Relaxed crystal structures

ErAl3 (Pm-3m), relaxed in r2SCAN:
{"group": "Pm-3m", "cell": {"a": 4.205}, "sites": [["Er", "1a", 0, 0, 0], ["Al", "3c", 0, 0.5, 0.5]]}

ErAl2 (Fd-3m), relaxed in r2SCAN:
{"group": "Fd-3m", "origin": 2, "cell": {"a": 7.777}, "sites": [["Er", "8a", 0.125, 0.125, 0.125], ["Al", "16d", 0.5, 0.5, 0.5]]}

LaErAl4 (F-43m), relaxed in r2SCAN:
{"group": "F-43m", "cell": {"a": 7.967}, "sites": [["Er", "4a", 0, 0, 0], ["La", "4c", 0.25, 0.25, 0.25], ["Al", "16e", 0.6251, 0.6251, 0.6251]]}

ErAl2 (P6/mmm), relaxed in r2SCAN:
{"group": "P6/mmm", "cell": {"a": 4.519, "c": 3.43}, "sites": [["Er", "1a", 0, 0, 0], ["Al", "2d", "1/3", "2/3", 0.5]]}

ErThAl4 (P6/mmm), relaxed in r2SCAN:
{"group": "P6/mmm", "cell": {"a": 4.547, "c": 7.212}, "sites": [["Er", "1a", 0, 0, 0], ["Th", "1b", 0, 0, 0.5], ["Al", "4h", "1/3", "2/3", 0.2301]]}

ThAl2 (P6/mmm), relaxed in r2SCAN:
{"group": "P6/mmm", "cell": {"a": 4.403, "c": 4.189}, "sites": [["Th", "1a", 0, 0, 0], ["Al", "2d", "1/3", "2/3", 0.5]]}

LaErAl4 (P6/mmm), relaxed in r2SCAN:
{"group": "P6/mmm", "cell": {"a": 4.582, "c": 7.35}, "sites": [["Er", "1a", 0, 0, 0], ["La", "1b", 0, 0, 0.5], ["Al", "4h", "1/3", "2/3", 0.2206]]}

SrErAl4 (P6/mmm), relaxed in r2SCAN:
{"group": "P6/mmm", "cell": {"a": 4.562, "c": 7.85}, "sites": [["Er", "1a", 0, 0, 0], ["Sr", "1b", 0, 0, 0.5], ["Al", "4h", "1/3", "2/3", 0.2068]]}

ErAcAl4 (P6/mmm), relaxed in r2SCAN:
{"group": "P6/mmm", "cell": {"a": 4.611, "c": 7.644}, "sites": [["Er", "1a", 0, 0, 0], ["Ac", "1b", 0, 0, 0.5], ["Al", "4h", "1/3", "2/3", 0.2073]]}

LaErAl4 (P-3m1), relaxed in r2SCAN:
{"group": "P-3m1", "cell": {"a": 5.592, "c": 9.312}, "sites": [["La", "2d", "1/3", "2/3", 0.0663], ["Er", "2d", "1/3", "2/3", 0.4337], ["Al", "1a", 0, 0, 0], ["Al", "1b", 0, 0, 0.5], ["Al", "6i", 0.1701, 0.8299, 0.7381]]}

LaErAl4 (R-3m), relaxed in r2SCAN:
{"group": "R-3m", "cell": {"a": 5.6, "c": 27.765}, "sites": [["La", "6c", 0, 0, 0.1865], ["Er", "6c", 0, 0, 0.3124], ["Al", "3a", 0, 0, 0], ["Al", "3b", 0, 0, 0.5], ["Al", "18h", 0.1653, 0.8347, 0.5871]]}
